Relaxed structures: La4Sb3O4

One point defect at a time was put into La4Sb3O4: Sb vacancy (8-fold site); La vacancy (site 2 of 3). The perfect cell has 33 atoms. Its lattice was held, and the atoms relaxed.

La4Sb3O4 (C2), relaxed in r2SCAN:
{"group": "C2", "cell": {"a": 4.142, "b": 14.694, "c": 8.532, "beta": 90.0}, "sites": [["La", "2a", 0, 0.0005, 0], ["La", "2b", 0, 0.9848, 0.5], ["La", "4c", 0.0002, 0.3355, 0.7599], ["O", "2a", 0, 0.4234, 0], ["O", "2b", 0, 0.3983, 0.5], ["O", "4c", 0.0003, 0.9156, 0.7547], ["Sb", "2a", 0, 0.7019, 0], ["Sb", "4c", 0.0024, 0.6425, 0.6852]]}

A neutral Sb vacancy (8-fold site) in La4Sb3O4 (C2), 33-atom cell, relaxed in PBEsol:
32
Lattice="8.4708 4.0787 0 0 6.118 7.2566 0 -6.118 7.2566" pbc="T T T"
O 4.243 2.009 1.405
La 6.482 2.008 2.264
La 2.1 1.994 2.444
Sb 8.384 4.034 4.472
Sb 5.311 3.665 4.971
Sb 2.681 -0.387 5.1
Sb 5.789 0.387 5.1
Sb 2.351 4.002 5.212
La 8.453 -1.975 7.219
La 0.018 1.975 7.219
La 0 -2.039 7.329
La 4.235 6.118 7.324
La 4.266 -2.019 7.555
La 4.205 2.019 7.555
O 0 4.079 8.267
O 6.387 6.064 8.371
O 2.084 6.172 8.371
O 0.011 -4.049 8.516
O 6.425 -1.98 8.479
O 2.045 1.98 8.479
O 8.459 4.049 8.516
O 2.083 -2.048 8.591
O 6.388 2.048 8.591
O 4.228 4.109 8.661
O 4.235 0 8.84
La 1.989 4.11 9.52
La 6.371 4.124 9.701
La 2.032 -0.001 9.758
La 6.438 0.001 9.758
Sb 0.087 2.084 11.729
Sb 3.159 2.453 12.227
Sb 6.12 2.116 12.469

A neutral Sb vacancy (8-fold site) in La4Sb3O4 (C2), 33-atom cell, relaxed in r2SCAN:
32
Lattice="8.5324 4.1424 0 0 6.2137 7.347 0 -6.2137 7.347" pbc="T T T"
O 2.101 0.056 1.139
O 4.274 2.04 1.412
La 6.527 2.045 2.285
La 2.119 2.026 2.473
Sb 8.464 4.116 4.558
Sb 5.277 3.707 5.004
Sb 2.696 -0.451 5.146
Sb 5.837 0.451 5.146
Sb 2.355 4.074 5.266
La 8.517 -2.006 7.326
La 0.015 2.006 7.326
La 0 -2.071 7.431
La 4.266 6.214 7.423
La 4.293 -2.053 7.66
La 4.24 2.053 7.66
O 0 4.142 8.374
O 6.431 6.158 8.486
O 0.012 -4.108 8.621
O 6.471 -2.006 8.585
O 2.061 2.006 8.585
O 8.52 4.108 8.621
O 2.101 -2.082 8.706
O 6.431 2.082 8.706
O 4.258 4.173 8.759
O 4.266 0 8.941
La 2.005 4.169 9.632
La 6.414 4.187 9.82
La 2.046 -0.002 9.871
La 6.486 0.002 9.871
Sb 0.069 2.098 11.905
Sb 3.255 2.506 12.351
Sb 6.178 2.14 12.613

A neutral La vacancy (site 2 of 3) in La4Sb3O4 (C2), 33-atom cell, relaxed in r2SCAN:
32
Lattice="8.5324 4.1424 0 0 6.2137 7.347 0 -6.2137 7.347" pbc="T T T"
O 4.266 2.071 1.338
La 2.06 2.049 2.251
La 6.472 2.093 2.251
Sb 0 0 4.287
Sb 2.577 0.437 5.399
Sb 5.955 3.706 5.399
Sb 5.926 0.743 5.474
Sb 2.606 3.4 5.474
La 0.014 -2.039 7.397
La 8.518 6.182 7.397
La 4.256 -2.003 7.516
La 4.276 6.146 7.516
O 0.027 -4.175 8.422
O 6.452 -2.067 8.429
O 2.08 6.209 8.429
O 8.505 8.318 8.422
O 2.11 -2.076 8.535
O 0 0 8.504
O 6.422 6.218 8.535
O 1.863 2.074 8.753
O 6.67 2.068 8.753
O 4.275 -0.326 9.054
O 4.257 4.469 9.054
La 6.444 0.04 9.678
La 2.134 0.075 9.717
La 2.089 4.102 9.678
La 6.398 4.068 9.717
Sb 0.139 -2.029 11.7
Sb 8.393 6.172 11.7
Sb 5.991 1.941 12.58
Sb 2.541 2.202 12.58
La 0 0 14.621
